Relaxed point defects in K4SrU3O12 (Im-3m)

Each is one defect in a periodic cell, named by the atoms that it adds and removes. Nearby atoms may have rearranged, and its site needn't be the most stable one. Unless it was free, the lattice is the bulk crystal's, which may come from another functional.

Ti in place of one K atom (K15O48Sr4TiU12, charge +3), loosely relaxed in r2SCAN:
80
Lattice="-8.7023 -8.7023 0 -8.7023 0 -8.7023 0 -8.7023 -8.7023" pbc="T T T"
Sr -17.382 -17.4 -17.384
O -12.627 -13.072 -15.497
Ti -16.163 -14.292 -15.233
K -10.901 -10.851 -15.236
O -8.681 -9.115 -14.977
O -8.499 -6.415 -13.809
O -15.451 -13.244 -13.746
Sr -13.051 -13.076 -13.088
O -13.076 -10.625 -13.07
U -8.672 -8.75 -13.11
U -13.039 -8.704 -13.061
O -10.809 -8.683 -13.106
O -13.008 -15.506 -13
O -6.558 -8.764 -13.043
U -8.715 -4.298 -12.95
O -10.615 -13.058 -12.838
O -8.7 -10.927 -12.741
O -8.694 -8.336 -11.235
K -10.95 -15.286 -10.964
O -8.324 -4.607 -10.999
K -10.965 -10.831 -10.932
K -6.451 -10.809 -10.945
O -13.021 -8.718 -10.892
O -4.342 -8.747 -10.877
O -8.472 -13.45 -10.773
K -15.166 -10.794 -10.801
K -10.939 -6.595 -10.824
K -6.405 -6.633 -10.833
O -13.262 -13.049 -10.624
O -8.594 -11.132 -9.035
O -10.825 -4.308 -9.035
O -10.787 -13.077 -8.92
O -8.651 -2.44 -8.931
U -8.758 -13.04 -8.82
O -14.952 -8.681 -8.755
Sr -8.7 -8.678 -8.755
O -13.074 -10.924 -8.696
O -4.406 -10.947 -8.655
O -11.126 -8.772 -8.702
U -13.043 -8.704 -8.693
O -6.266 -8.702 -8.714
U -4.348 -8.717 -8.707
O -2.427 -8.715 -8.703
O -12.932 -6.494 -8.736
O -4.337 -6.508 -8.727
U -12.998 -4.381 -8.66
U -4.394 -4.361 -8.706
U -8.703 -4.343 -8.69
O -8.757 -6.255 -8.546
O -6.568 -4.382 -8.51
O -8.576 -14.987 -8.029
O -6.623 -13.32 -7.962
O -4.178 -4.371 -6.793
O -8.818 -12.903 -6.532
K -10.971 -10.803 -6.532
K -6.479 -10.738 -6.528
O -13 -8.739 -6.532
O -4.357 -8.689 -6.533
K -10.863 -6.572 -6.534
K -2.328 -6.576 -6.535
K -6.529 -6.531 -6.533
O -8.901 -4.148 -6.533
K -6.492 -2.196 -6.53
O -8.692 -8.889 -6.274
O -8.726 -6.49 -4.564
O -6.801 -4.345 -4.517
U -13.048 -8.712 -4.372
O -10.827 -8.742 -4.354
U -8.691 -8.663 -4.361
O -6.546 -8.673 -4.354
U -8.712 -4.351 -4.377
O -4.333 -1.927 -4.377
O -4.315 -6.786 -4.345
Sr -4.379 -4.354 -4.31
O -8.606 -10.978 -4.132
O -1.928 -4.394 -4.046
O -8.695 -8.493 -2.444
K -6.419 -6.64 -2.234
K -2.212 -2.08 -2.136
O -4.717 -4.36 -1.83

Ti in place of one K atom (K15O48Sr4TiU12, charge +1, atomic moments summing to 1.9 μB), loosely relaxed in r2SCAN:
80
Lattice="-8.7023 -8.7023 0 -8.7023 0 -8.7023 0 -8.7023 -8.7023" pbc="T T T"
Ti -15.866 -14.427 -15.272
O -14.132 -13.736 -15.334
K -10.807 -10.857 -15.235
O -8.642 -9.088 -14.98
O -7.986 -6.414 -13.743
O -10.65 -13.132 -13.236
O -12.896 -10.639 -13.207
Sr -13.116 -13.11 -13.123
U -13.011 -8.718 -13.064
U -8.62 -8.734 -13.111
O -10.763 -8.533 -13.131
O -6.517 -8.959 -13.019
U -8.671 -4.267 -12.906
O -13.147 -15.536 -12.842
O -8.802 -10.882 -12.772
O -15.495 -12.74 -12.665
O -8.639 -8.281 -11.247
K -11 -15.26 -10.949
O -8.877 -13.43 -10.944
K -10.954 -10.92 -10.934
K -6.488 -10.873 -10.915
O -12.979 -8.841 -10.903
K -15.181 -10.826 -10.794
O -4.318 -8.898 -10.833
K -10.993 -6.542 -10.833
K -6.468 -6.494 -10.818
O -8.936 -4.612 -10.795
O -12.944 -13.037 -10.642
O -6.589 -12.899 -9.074
O -8.901 -11.046 -9.039
O -13.165 -6.521 -8.953
U -8.711 -13.007 -8.856
O -8.838 -2.443 -8.868
O -14.944 -8.92 -8.774
Sr -8.699 -8.689 -8.769
O -4.404 -6.558 -8.788
O -6.545 -4.297 -8.794
U -4.448 -13.124 -8.677
O -6.264 -8.782 -8.705
U -4.343 -8.752 -8.683
Sr -17.351 -8.679 -8.686
U -13.045 -8.726 -8.708
O -2.411 -8.688 -8.663
O -11.133 -8.574 -8.687
U -4.352 -4.39 -8.713
O -10.798 -13.283 -8.572
O -12.906 -10.936 -8.643
U -8.753 -4.354 -8.639
O -4.357 -11.001 -8.386
O -8.667 -6.26 -8.448
O -11.012 -4.472 -8.32
O -8.089 -15.054 -8.041
O -4.419 -4.456 -6.788
K -10.857 -10.848 -6.561
K -2.252 -6.545 -6.554
O -8.202 -12.892 -6.524
K -6.498 -10.742 -6.498
O -13.026 -8.651 -6.545
O -4.358 -8.593 -6.529
K -10.826 -6.639 -6.519
K -6.497 -6.519 -6.538
O -8.571 -4.115 -6.521
K -6.429 -2.217 -6.547
O -8.691 -8.874 -6.279
O -8.605 -6.522 -4.59
O -1.832 -4.594 -4.541
O -4.174 -1.937 -4.483
U -8.694 -8.672 -4.355
O -10.875 -8.569 -4.364
U -8.716 -4.354 -4.375
U -4.334 -0.03 -4.356
O -6.497 -8.808 -4.333
O -4.405 -6.801 -4.256
Sr -4.314 -4.358 -4.32
O -6.785 -4.282 -4.244
O -8.904 -10.839 -4.146
O -8.699 -8.461 -2.429
K -6.518 -6.538 -2.26
K -2.217 -2.148 -2.112
O -4.126 -4.195 -1.92

Ti in place of one K atom (K15O48Sr4TiU12, atomic moments summing to 2.9 μB), loosely relaxed in r2SCAN:
80
Lattice="-8.7023 -8.7023 0 -8.7023 0 -8.7023 0 -8.7023 -8.7023" pbc="T T T"
Ti -15.874 -14.434 -15.258
O -14.144 -13.755 -15.323
K -10.811 -10.86 -15.249
O -8.643 -9.107 -14.977
O -7.994 -6.458 -13.75
O -10.652 -13.136 -13.253
O -12.887 -10.643 -13.229
Sr -13.132 -13.115 -13.127
U -13.011 -8.719 -13.069
U -8.618 -8.734 -13.113
O -10.769 -8.53 -13.137
O -6.512 -8.978 -13.019
U -8.684 -4.265 -12.898
O -13.156 -15.535 -12.832
O -8.811 -10.88 -12.755
O -15.478 -12.75 -12.653
O -8.64 -8.274 -11.253
K -11.01 -15.264 -10.951
O -8.889 -13.439 -10.943
K -10.961 -10.916 -10.937
K -6.468 -10.871 -10.915
O -12.972 -8.861 -10.92
K -15.191 -10.83 -10.803
O -4.313 -8.906 -10.84
K -11.008 -6.518 -10.834
K -6.478 -6.469 -10.827
O -8.953 -4.622 -10.757
O -12.927 -13.031 -10.646
O -6.612 -12.881 -9.083
O -8.912 -11.054 -9.038
O -13.171 -6.568 -8.967
U -8.707 -13.012 -8.857
O -8.838 -2.435 -8.868
O -14.948 -8.94 -8.777
Sr -8.699 -8.687 -8.771
O -4.41 -6.564 -8.801
O -6.53 -4.29 -8.798
U -4.444 -13.125 -8.68
O -6.269 -8.783 -8.711
U -4.341 -8.754 -8.685
Sr -17.347 -8.68 -8.689
U -13.043 -8.724 -8.713
O -2.404 -8.669 -8.663
O -11.122 -8.572 -8.693
U -4.343 -4.392 -8.716
O -10.799 -13.291 -8.566
O -12.89 -10.936 -8.637
U -8.756 -4.355 -8.637
O -4.35 -10.943 -8.381
O -8.647 -6.268 -8.417
O -10.977 -4.475 -8.302
O -8.072 -15.061 -8.043
O -4.432 -4.462 -6.788
K -10.85 -10.859 -6.552
K -6.414 -2.217 -6.552
O -8.207 -12.901 -6.539
K -6.501 -10.75 -6.496
O -13.033 -8.642 -6.539
O -4.36 -8.576 -6.525
K -10.841 -6.644 -6.528
K -6.49 -6.523 -6.534
K -2.256 -6.536 -6.542
O -8.552 -4.092 -6.505
O -8.689 -8.877 -6.285
O -8.597 -6.518 -4.604
O -1.865 -4.591 -4.56
O -4.167 -1.939 -4.496
U -8.694 -8.669 -4.353
O -10.88 -8.552 -4.368
U -8.718 -4.351 -4.367
U -4.333 -0.03 -4.358
O -6.49 -8.81 -4.333
Sr -4.306 -4.358 -4.313
O -4.417 -6.801 -4.248
O -6.786 -4.275 -4.23
O -8.905 -10.795 -4.14
O -8.7 -8.434 -2.425
K -6.508 -6.531 -2.246
K -2.216 -2.164 -2.108
O -4.119 -4.186 -1.928

Ti in place of one K atom (K15O48Sr4TiU12, charge +2, atomic moments summing to 1 μB), loosely relaxed in r2SCAN:
80
Lattice="-8.7023 -8.7023 0 -8.7023 0 -8.7023 0 -8.7023 -8.7023" pbc="T T T"
Ti -15.85 -14.443 -15.27
O -14.115 -13.73 -15.341
K -10.812 -10.851 -15.224
O -8.647 -9.075 -14.977
O -7.976 -6.384 -13.723
O -10.646 -13.129 -13.235
O -12.916 -10.635 -13.191
Sr -13.099 -13.112 -13.127
U -13.015 -8.715 -13.063
U -8.624 -8.736 -13.104
O -10.768 -8.534 -13.128
O -6.516 -8.956 -13.019
O -13.143 -15.541 -12.855
U -8.666 -4.266 -12.906
O -8.803 -10.891 -12.774
O -15.513 -12.75 -12.644
O -8.642 -8.285 -11.242
K -10.997 -15.259 -10.948
O -8.866 -13.428 -10.932
K -10.95 -10.912 -10.936
K -6.492 -10.867 -10.925
O -12.983 -8.82 -10.893
K -15.163 -10.811 -10.789
O -4.32 -8.898 -10.822
K -11 -6.552 -10.83
K -6.456 -6.511 -10.818
O -8.947 -4.593 -10.835
O -12.952 -13.04 -10.643
O -6.549 -12.897 -9.077
O -8.893 -11.047 -9.015
O -13.174 -6.461 -8.953
U -8.709 -13.005 -8.858
O -8.843 -2.449 -8.874
O -14.939 -8.918 -8.769
Sr -8.701 -8.691 -8.77
O -4.403 -6.554 -8.786
O -6.558 -4.296 -8.801
U -4.455 -13.125 -8.679
O -12.905 -10.937 -8.651
O -6.259 -8.784 -8.703
Sr -17.351 -8.675 -8.681
U -13.046 -8.728 -8.706
U -4.343 -8.747 -8.687
O -2.417 -8.699 -8.671
O -11.142 -8.561 -8.688
U -4.345 -4.388 -8.716
O -10.784 -13.287 -8.566
U -8.75 -4.348 -8.645
O -8.679 -6.248 -8.467
O -4.362 -11.07 -8.365
O -11.07 -4.474 -8.308
O -8.06 -15.063 -8.027
O -4.413 -4.448 -6.79
K -10.864 -10.838 -6.579
O -13.033 -8.649 -6.558
K -2.261 -6.565 -6.565
O -8.178 -12.904 -6.49
K -6.497 -10.731 -6.51
O -4.359 -8.611 -6.541
K -10.843 -6.635 -6.509
K -6.496 -6.52 -6.536
O -8.583 -4.117 -6.538
K -6.432 -2.214 -6.544
O -8.69 -8.867 -6.273
O -8.608 -6.52 -4.586
O -1.803 -4.59 -4.544
O -4.177 -1.937 -4.48
U -8.694 -8.667 -4.356
O -10.869 -8.585 -4.367
U -8.716 -4.352 -4.369
U -4.335 -0.032 -4.361
O -6.505 -8.804 -4.332
O -4.399 -6.8 -4.268
Sr -4.326 -4.358 -4.32
O -6.787 -4.285 -4.255
O -8.894 -10.891 -4.168
O -8.702 -8.483 -2.436
K -6.519 -6.54 -2.261
K -2.22 -2.131 -2.117
O -4.122 -4.191 -1.914

Ti in place of one K atom (K15O48Sr4TiU12, charge +3), loosely relaxed in HSE06:
80
Lattice="-8.7023 -8.7023 0 -8.7023 0 -8.7023 0 -8.7023 -8.7023" pbc="T T T"
Sr -17.377 -17.394 -17.376
O -12.638 -13.077 -15.511
Ti -16.172 -14.27 -15.233
K -10.897 -10.855 -15.235
O -8.677 -9.105 -14.961
O -8.487 -6.401 -13.816
O -15.476 -13.226 -13.736
Sr -13.059 -13.082 -13.096
O -13.061 -10.602 -13.07
U -8.669 -8.759 -13.113
U -13.039 -8.705 -13.061
O -10.802 -8.675 -13.113
O -13.019 -15.536 -13.012
O -6.561 -8.77 -13.043
O -10.597 -13.068 -12.862
U -8.724 -4.289 -12.942
O -8.707 -10.937 -12.762
O -8.693 -8.366 -11.257
K -10.957 -15.29 -10.965
O -8.336 -4.604 -11.01
K -10.962 -10.836 -10.936
K -6.459 -10.812 -10.948
O -13.015 -8.714 -10.894
O -4.343 -8.749 -10.875
O -8.47 -13.435 -10.763
K -15.163 -10.792 -10.803
K -10.938 -6.587 -10.823
K -6.41 -6.63 -10.838
O -13.252 -13.053 -10.609
O -8.617 -11.137 -9.021
O -10.814 -4.314 -9.01
O -10.783 -13.086 -8.908
O -8.653 -2.458 -8.907
U -8.768 -13.033 -8.828
Sr -8.698 -8.677 -8.751
O -4.402 -10.954 -8.652
O -13.063 -10.931 -8.705
O -11.145 -8.757 -8.7
O -14.922 -8.691 -8.747
U -13.037 -8.706 -8.692
O -6.243 -8.705 -8.715
U -4.348 -8.717 -8.708
O -2.451 -8.719 -8.702
O -12.942 -6.492 -8.73
O -4.34 -6.505 -8.73
U -12.989 -4.384 -8.656
U -4.398 -4.362 -8.713
U -8.702 -4.343 -8.682
O -8.747 -6.236 -8.548
O -6.573 -4.376 -8.526
O -8.575 -14.96 -8.045
O -6.634 -13.314 -7.951
O -4.201 -4.369 -6.819
O -8.811 -12.915 -6.532
K -10.969 -10.798 -6.533
K -6.477 -10.732 -6.525
O -12.995 -8.749 -6.532
O -4.358 -8.69 -6.533
K -10.86 -6.57 -6.523
K -2.328 -6.575 -6.54
K -6.527 -6.532 -6.533
O -8.889 -4.16 -6.532
K -6.49 -2.197 -6.541
O -8.688 -8.861 -6.247
O -8.717 -6.485 -4.543
O -6.82 -4.342 -4.515
U -13.048 -8.719 -4.374
O -10.82 -8.739 -4.352
U -8.69 -8.658 -4.354
U -8.713 -4.352 -4.384
O -4.335 -1.909 -4.376
O -6.55 -8.684 -4.345
O -4.324 -6.81 -4.345
Sr -4.38 -4.357 -4.317
O -8.614 -10.985 -4.147
O -1.926 -4.392 -4.064
O -8.695 -8.506 -2.458
K -6.423 -6.64 -2.229
K -2.212 -2.087 -2.133
O -4.686 -4.363 -1.808

Ti in place of one K atom (K15O48Sr4TiU12, charge +2, atomic moments summing to 1 μB), loosely relaxed in HSE06:
80
Lattice="-8.7023 -8.7023 0 -8.7023 0 -8.7023 0 -8.7023 -8.7023" pbc="T T T"
Ti -15.866 -14.412 -15.272
O -14.13 -13.712 -15.335
K -10.83 -10.869 -15.229
O -8.647 -9.072 -14.962
O -7.971 -6.37 -13.738
O -10.624 -13.13 -13.22
O -12.918 -10.607 -13.17
Sr -13.108 -13.114 -13.118
U -8.621 -8.752 -13.111
U -13.013 -8.713 -13.061
O -10.759 -8.547 -13.126
O -6.515 -8.949 -13.031
O -13.131 -15.568 -12.871
U -8.662 -4.256 -12.904
O -8.794 -10.905 -12.791
O -15.525 -12.748 -12.635
O -8.633 -8.337 -11.265
K -10.983 -15.266 -10.944
O -8.851 -13.406 -10.922
K -10.937 -10.903 -10.925
K -6.49 -10.87 -10.929
O -12.98 -8.809 -10.889
K -15.152 -10.811 -10.787
O -4.322 -8.898 -10.813
K -10.994 -6.548 -10.835
K -6.454 -6.525 -10.823
O -8.944 -4.59 -10.83
O -12.947 -13.046 -10.611
O -6.549 -12.909 -9.078
O -8.871 -11.038 -8.99
U -8.708 -12.995 -8.868
O -13.18 -6.44 -8.942
O -8.842 -2.48 -8.854
O -14.913 -8.902 -8.766
Sr -8.698 -8.689 -8.76
O -4.397 -6.551 -8.781
O -6.561 -4.309 -8.795
U -4.465 -13.127 -8.686
O -12.906 -10.94 -8.652
O -6.236 -8.777 -8.703
Sr -17.343 -8.676 -8.673
U -13.043 -8.727 -8.702
U -4.343 -8.744 -8.688
O -2.442 -8.706 -8.669
O -11.162 -8.566 -8.687
U -4.346 -4.389 -8.715
O -10.767 -13.269 -8.582
U -8.75 -4.356 -8.649
O -8.686 -6.23 -8.475
O -4.382 -11.098 -8.388
O -11.102 -4.48 -8.323
O -8.061 -15.045 -8.028
O -4.414 -4.445 -6.816
K -10.866 -10.834 -6.578
O -13.022 -8.658 -6.565
K -2.26 -6.557 -6.561
O -8.179 -12.891 -6.507
K -6.495 -10.722 -6.512
O -4.352 -8.621 -6.545
K -10.855 -6.627 -6.503
K -6.503 -6.523 -6.536
O -8.601 -4.137 -6.542
K -6.439 -2.22 -6.549
O -8.693 -8.848 -6.244
O -8.619 -6.518 -4.575
O -1.781 -4.563 -4.539
O -4.192 -1.917 -4.477
U -8.693 -8.665 -4.351
O -10.869 -8.59 -4.356
U -8.718 -4.358 -4.376
U -4.334 -0.034 -4.364
O -6.504 -8.793 -4.338
O -4.392 -6.823 -4.278
Sr -4.329 -4.358 -4.32
O -6.813 -4.296 -4.267
O -8.887 -10.883 -4.173
O -8.694 -8.493 -2.452
K -6.516 -6.544 -2.264
K -2.225 -2.142 -2.117
O -4.145 -4.205 -1.918

Ti in place of one K atom (K15O48Sr4TiU12, charge +1, atomic moments summing to 1.9 μB), loosely relaxed in HSE06:
80
Lattice="-8.7023 -8.7023 0 -8.7023 0 -8.7023 0 -8.7023 -8.7023" pbc="T T T"
Ti -15.87 -14.42 -15.267
O -14.155 -13.735 -15.308
K -10.818 -10.859 -15.247
O -8.641 -9.072 -14.963
O -7.983 -6.372 -13.725
O -10.635 -13.132 -13.243
O -12.911 -10.618 -13.2
Sr -13.116 -13.118 -13.119
U -8.62 -8.751 -13.107
U -13.015 -8.718 -13.064
O -10.75 -8.535 -13.131
O -6.521 -8.949 -13.026
O -13.132 -15.563 -12.86
U -8.671 -4.252 -12.894
O -8.804 -10.894 -12.781
O -15.528 -12.74 -12.637
O -8.637 -8.319 -11.262
K -10.991 -15.273 -10.947
O -8.878 -13.418 -10.944
K -10.945 -10.904 -10.926
K -6.478 -10.872 -10.911
O -12.977 -8.84 -10.919
K -15.162 -10.81 -10.786
O -4.318 -8.891 -10.84
K -11.008 -6.539 -10.821
K -6.459 -6.528 -10.812
O -8.936 -4.612 -10.838
O -12.952 -13.041 -10.619
O -6.618 -12.892 -9.057
O -8.898 -11.037 -9.002
U -8.712 -12.993 -8.874
O -13.158 -6.545 -8.935
O -8.826 -2.472 -8.862
O -14.918 -8.909 -8.77
Sr -8.698 -8.691 -8.764
O -4.397 -6.553 -8.788
O -6.554 -4.305 -8.798
U -4.442 -13.123 -8.698
O -6.24 -8.766 -8.705
U -4.339 -8.755 -8.688
Sr -17.342 -8.675 -8.678
U -13.04 -8.717 -8.707
O -2.429 -8.686 -8.668
O -11.151 -8.582 -8.687
U -4.35 -4.389 -8.716
O -10.788 -13.269 -8.581
O -12.915 -10.939 -8.648
U -8.758 -4.357 -8.638
O -8.664 -6.238 -8.462
O -4.353 -10.972 -8.411
O -10.976 -4.464 -8.343
O -8.085 -15.048 -8.022
O -4.417 -4.451 -6.816
K -10.869 -10.832 -6.581
K -2.26 -6.558 -6.566
O -8.199 -12.896 -6.492
K -6.489 -10.736 -6.533
O -13.017 -8.661 -6.538
O -4.354 -8.596 -6.52
K -10.848 -6.632 -6.525
K -6.499 -6.524 -6.535
O -8.572 -4.122 -6.516
K -6.433 -2.214 -6.546
O -8.693 -8.867 -6.249
O -8.614 -6.525 -4.588
O -1.792 -4.573 -4.54
O -4.186 -1.921 -4.481
U -8.694 -8.666 -4.351
O -10.861 -8.582 -4.359
U -8.722 -4.357 -4.376
U -4.329 -0.036 -4.359
O -6.512 -8.808 -4.34
O -4.398 -6.823 -4.265
Sr -4.332 -4.36 -4.317
O -6.813 -4.292 -4.25
O -8.899 -10.875 -4.156
O -8.69 -8.477 -2.449
K -6.502 -6.531 -2.245
K -2.242 -2.16 -2.095
O -4.146 -4.216 -1.937

Ti in place of one K atom (K15O48Sr4TiU12, atomic moments summing to 2.9 μB), loosely relaxed in HSE06:
80
Lattice="-8.7023 -8.7023 0 -8.7023 0 -8.7023 0 -8.7023 -8.7023" pbc="T T T"
Ti -15.888 -14.417 -15.266
O -14.153 -13.745 -15.332
K -10.825 -10.867 -15.25
O -8.641 -9.105 -14.969
O -7.992 -6.45 -13.773
O -10.63 -13.135 -13.244
O -12.891 -10.618 -13.215
Sr -13.143 -13.116 -13.124
U -13.01 -8.718 -13.066
U -8.615 -8.746 -13.12
O -10.752 -8.533 -13.139
O -6.516 -8.975 -13.03
U -8.685 -4.252 -12.886
O -13.149 -15.56 -12.849
O -8.808 -10.891 -12.769
O -15.482 -12.762 -12.646
O -8.629 -8.302 -11.273
K -10.997 -15.275 -10.943
O -8.886 -13.425 -10.948
K -10.946 -10.908 -10.928
K -6.47 -10.87 -10.918
O -12.964 -8.859 -10.919
K -15.18 -10.832 -10.807
O -4.313 -8.906 -10.842
K -11.003 -6.517 -10.841
K -6.476 -6.475 -10.831
O -8.95 -4.619 -10.732
O -12.923 -13.036 -10.615
O -6.61 -12.884 -9.089
O -8.9 -11.037 -9.016
O -13.166 -6.567 -8.957
U -8.707 -12.998 -8.869
O -8.837 -2.465 -8.854
O -14.917 -8.928 -8.777
Sr -8.696 -8.687 -8.763
O -4.405 -6.56 -8.799
O -6.525 -4.299 -8.794
U -4.45 -13.129 -8.687
O -6.246 -8.777 -8.709
U -4.341 -8.754 -8.686
Sr -17.342 -8.68 -8.682
U -13.038 -8.724 -8.71
O -2.427 -8.681 -8.663
O -11.145 -8.575 -8.69
U -4.344 -4.391 -8.715
O -10.793 -13.278 -8.573
O -12.892 -10.935 -8.634
U -8.758 -4.359 -8.632
O -4.357 -10.952 -8.399
O -8.657 -6.247 -8.419
O -10.998 -4.475 -8.312
O -8.064 -15.052 -8.049
O -4.431 -4.46 -6.814
K -6.422 -2.22 -6.557
O -8.207 -12.899 -6.55
K -10.848 -10.858 -6.547
K -6.499 -10.746 -6.495
O -13.024 -8.65 -6.543
O -4.357 -8.577 -6.52
K -10.854 -6.636 -6.52
K -6.496 -6.531 -6.535
K -2.249 -6.528 -6.535
O -8.563 -4.107 -6.508
O -8.693 -8.864 -6.259
O -8.605 -6.522 -4.6
O -1.864 -4.56 -4.542
O -4.182 -1.92 -4.492
O -10.884 -8.555 -4.363
U -8.721 -4.356 -4.373
U -4.333 -0.032 -4.362
O -6.489 -8.803 -4.336
U -8.694 -8.665 -4.35
O -4.409 -6.821 -4.25
Sr -4.307 -4.36 -4.314
O -6.815 -4.287 -4.24
O -8.896 -10.775 -4.136
O -8.693 -8.444 -2.44
K -6.506 -6.537 -2.251
K -2.228 -2.174 -2.105
O -4.143 -4.207 -1.93

Co in place of one Sr atom (CoK16O48Sr3U12, charge +1, atomic moments summing to 3.9 μB), loosely relaxed in r2SCAN:
80
Lattice="-8.7023 -8.7023 0 -8.7023 0 -8.7023 0 -8.7023 -8.7023" pbc="T T T"
O -13.061 -13.065 -15.49
K -10.836 -10.756 -15.302
K -15.23 -15.28 -15.229
O -8.638 -8.701 -15.113
O -13.059 -15.492 -13.067
O -15.489 -13.066 -13.06
O -10.613 -13.043 -13.062
O -10.84 -8.705 -13.121
U -8.694 -8.703 -13.109
O -6.558 -8.699 -13.072
Sr -13.045 -13.055 -13.046
O -8.694 -10.891 -13.022
O -13.051 -10.618 -13.044
O -8.699 -6.517 -13.02
O -8.723 -8.705 -11.169
K -10.85 -10.892 -10.85
O -4.352 -8.705 -10.874
K -10.851 -6.518 -10.85
K -10.771 -15.418 -10.773
O -8.698 -13.246 -10.807
K -6.567 -10.892 -10.847
K -15.3 -10.757 -10.838
O -13.12 -8.701 -10.84
K -6.567 -6.516 -10.848
O -8.702 -4.162 -10.805
O -13.061 -13.043 -10.613
O -8.653 -15.544 -8.655
U -8.701 -13.254 -8.701
O -10.806 -13.246 -8.697
O -6.601 -13.216 -8.7
U -4.358 -13.056 -8.702
O -8.714 -11.266 -8.718
O -13.024 -10.891 -8.698
O -4.446 -10.922 -8.698
U -13.11 -8.704 -8.695
O -11.17 -8.705 -8.722
Sr -8.733 -8.705 -8.73
O -6.298 -8.707 -8.718
U -4.373 -8.704 -8.699
O -2.466 -8.698 -8.671
O -13.018 -6.519 -8.696
O -4.447 -6.484 -8.696
O -8.723 -6.146 -8.719
U -4.358 -4.352 -8.702
O -10.805 -4.161 -8.701
U -8.703 -4.157 -8.702
O -6.606 -4.191 -8.704
O -8.657 -1.855 -8.655
O -15.113 -8.706 -8.638
Co -8.451 -0.002 -8.453
O -4.362 -4.339 -6.788
O -8.698 -13.217 -6.602
K -10.847 -10.893 -6.567
K -6.57 -10.894 -6.57
O -13.072 -8.704 -6.56
K -2.135 -6.651 -6.598
K -10.848 -6.517 -6.567
K -6.57 -6.515 -6.569
O -8.702 -4.193 -6.604
O -4.38 -8.706 -6.53
K -6.528 -2.129 -6.528
O -8.72 -8.705 -6.296
U -8.702 -13.056 -4.358
O -8.693 -10.923 -4.445
U -8.699 -8.704 -4.37
O -6.53 -8.702 -4.38
U -4.356 -8.704 -4.356
O -8.7 -6.486 -4.446
U -8.702 -4.352 -4.358
O -1.91 -4.368 -4.363
O -6.787 -4.342 -4.36
O -4.372 -1.917 -4.366
U -4.35 -0.003 -4.351
O -10.873 -8.709 -4.348
O -4.336 -6.79 -4.344
Sr -4.343 -4.354 -4.344
O -8.668 -8.703 -2.463
K -6.599 -6.651 -2.134
K -2.067 -1.987 -2.066
O -4.361 -4.371 -1.911

Co in place of one Sr atom (CoK16O48Sr3U12, charge +3, atomic moments summing to 3.7 μB), loosely relaxed in r2SCAN:
80
Lattice="-8.7023 -8.7023 0 -8.7023 0 -8.7023 0 -8.7023 -8.7023" pbc="T T T"
O -13.075 -13.053 -15.498
K -10.778 -10.865 -15.294
O -8.702 -8.676 -15.256
K -15.215 -15.196 -15.195
O -15.501 -13.077 -13.078
O -8.704 -10.782 -13.126
O -13.031 -10.601 -13.055
U -8.703 -8.7 -13.105
U -4.357 -8.7 -13.056
O -8.697 -6.625 -13.121
O -13.072 -15.498 -13.049
Sr -13.052 -13.041 -13.04
O -10.606 -13.042 -13.043
O -10.864 -8.695 -13.042
O -6.544 -8.699 -13.045
O -8.701 -8.71 -11.157
K -10.779 -15.296 -10.866
O -8.71 -4.383 -10.903
O -8.706 -13.123 -10.784
K -15.399 -10.8 -10.797
K -10.877 -10.834 -10.834
K -6.534 -10.837 -10.834
O -13.222 -8.695 -10.767
O -4.192 -8.705 -10.77
K -10.874 -6.563 -10.84
K -6.537 -6.565 -10.84
O -13.026 -13.053 -10.6
O -8.704 -15.25 -8.675
U -8.702 -13.105 -8.7
U -4.358 -13.055 -8.7
O -10.865 -13.046 -8.692
O -6.543 -13.043 -8.701
O -8.7 -11.158 -8.709
O -13.224 -10.767 -8.691
O -4.191 -10.77 -8.7
U -13.185 -8.697 -8.697
O -11.197 -8.708 -8.711
Sr -8.706 -8.724 -8.722
O -6.213 -8.716 -8.711
U -4.226 -8.702 -8.699
O -13.195 -6.631 -8.692
O -4.203 -6.639 -8.701
O -8.707 -6.278 -8.705
O -10.946 -4.429 -8.695
U -8.704 -4.376 -8.704
O -6.458 -4.428 -8.705
U -4.349 -4.354 -8.7
O -8.696 -2.494 -8.701
O -15.713 -8.63 -8.632
O -1.688 -8.627 -8.633
Co 0.001 -8.347 -8.348
O -4.337 -4.359 -6.796
O -8.696 -13.119 -6.623
K -10.874 -10.839 -6.561
K -6.536 -10.84 -6.563
O -13.199 -8.688 -6.633
O -4.207 -8.698 -6.635
K -10.87 -6.56 -6.558
K -6.539 -6.562 -6.561
K -6.628 -2.164 -6.593
K -2.192 -6.495 -6.495
O -8.701 -4.363 -6.513
O -8.706 -8.704 -6.277
O -8.709 -10.904 -4.381
O -10.948 -8.698 -4.427
U -8.705 -8.704 -4.374
O -6.46 -8.704 -4.428
U -4.348 -8.7 -4.353
O -4.334 -6.797 -4.354
O -8.703 -6.513 -4.359
U -8.703 -4.363 -4.362
O -1.906 -4.39 -4.389
U -0.001 -4.357 -4.357
O -4.38 -1.899 -4.362
O -6.802 -4.328 -4.329
Sr -4.356 -4.339 -4.339
O -8.702 -8.702 -2.493
K -6.63 -6.593 -2.164
K -2.005 -2.093 -2.092
O -4.375 -4.357 -1.898
